Relaxed structures from a DFT study of a free-standing 0.57 nm diameter [111] nanowire of IrAl (Pm-3m); 10 atoms per repeat

They can include metastable forms, forms that only their symmetry keeps from distorting, and reference structures, such as a clean host or a free molecule. Many lattices were held, and may come from another functional.

A wire (5 Al and 5 Ir atoms), relaxed in PBEsol:
10
Lattice="5.1857 0 0 0 16.2 0 0 -8.1 14.0296" pbc="T F F"
Ir 0 4.05 5.994
Al 2.593 4.05 5.974
Al 0.846 1.721 6.271
Al 4.34 6.379 6.271
Ir 3.506 1.857 6.354
Ir 1.679 6.243 6.354
Ir 1.795 2.917 8.192
Ir 3.391 5.183 8.192
Al 4.476 2.926 8.273
Al 0.71 5.173 8.273

A wire (5 Al and 5 Ir atoms), relaxed in r2SCAN:
10
Lattice="5.1857 0 0 0 16.2 0 0 -8.1 14.0296" pbc="T F F"
Ir 0 4.05 5.972
Al 2.593 4.05 6.035
Al 0.849 1.736 6.274
Ir 3.505 1.842 6.342
Ir 1.681 6.258 6.342
Al 4.337 6.364 6.274
Ir 1.778 2.894 8.218
Al 4.46 2.945 8.237
Al 0.725 5.155 8.237
Ir 3.408 5.206 8.218
